Relaxed structures from a DFT study of NH2 adsorbed on Ir(211)

They can include metastable forms and reference structures, such as a clean host or a free molecule. Learned potentials proposed many of the starting structures, and made any amorphous part.

A slab (H2Ir72N), relaxed in rev-vdW-DF2 with the first 36 atoms held:
75
Lattice="10.5678 0 0 -2.1136 10.3543 0 0 0 25" pbc="T T F"
Ir 9.511 0.863 6
Ir 7.397 2.589 6
Ir 5.284 4.314 6
Ir 3.17 6.04 6
Ir 1.057 7.766 6
Ir -1.057 9.492 6
Ir 3.523 0 6.788
Ir 1.409 1.726 6.788
Ir -0.705 3.451 6.788
Ir 7.75 5.177 6.788
Ir 5.636 6.903 6.788
Ir 3.523 8.629 6.788
Ir 5.988 0.863 7.575
Ir 3.875 2.589 7.575
Ir 1.761 4.314 7.575
Ir -0.352 6.04 7.575
Ir 8.102 7.766 7.575
Ir 5.988 9.492 7.575
Ir 0 0 8.363
Ir 8.454 1.726 8.363
Ir 6.341 3.451 8.363
Ir 4.227 5.177 8.363
Ir 2.114 6.903 8.363
Ir 0 8.629 8.363
Ir 2.466 0.863 9.151
Ir 0.352 2.589 9.151
Ir 8.806 4.314 9.151
Ir 6.693 6.04 9.151
Ir 4.579 7.766 9.151
Ir 2.466 9.492 9.151
Ir 7.045 0 9.938
Ir 4.932 1.726 9.938
Ir 2.818 3.451 9.938
Ir 0.705 5.177 9.938
Ir -1.409 6.903 9.938
Ir 7.045 8.629 9.938
Ir 9.504 0.846 10.709
Ir 7.376 2.567 10.732
Ir 5.267 4.289 10.732
Ir 3.155 6.03 10.708
Ir 1.04 7.745 10.718
Ir -1.073 9.471 10.718
Ir 1.393 1.701 11.458
Ir 9.842 3.425 11.451
Ir 7.713 5.133 11.476
Ir 5.614 6.876 11.451
Ir 3.502 8.608 11.458
Ir 1.383 10.323 11.458
Ir 1.77 4.324 12.247
Ir 5.997 9.502 12.247
Ir 5.991 0.858 12.252
Ir 3.869 2.591 12.252
Ir -0.35 6.05 12.253
Ir 8.111 7.77 12.253
Ir 10.557 0 13.134
Ir 8.464 1.724 13.136
Ir 4.223 5.186 13.137
Ir 2.115 6.892 13.134
Ir 0.004 8.634 13.137
Ir 6.373 3.491 13.268
Ir 2.454 0.852 13.785
Ir 0.341 2.567 13.778
Ir 8.849 4.313 13.782
Ir 6.684 6.081 13.782
Ir 4.561 7.75 13.778
Ir 2.458 9.477 13.785
Ir 4.847 1.622 14.519
Ir 2.735 3.388 14.491
Ir 0.664 5.109 14.499
Ir 9.11 6.844 14.503
Ir 6.986 8.575 14.499
Ir 4.886 10.26 14.491
N 6.056 3.104 15.29
H 6.902 2.808 15.786
H 5.594 3.874 15.785
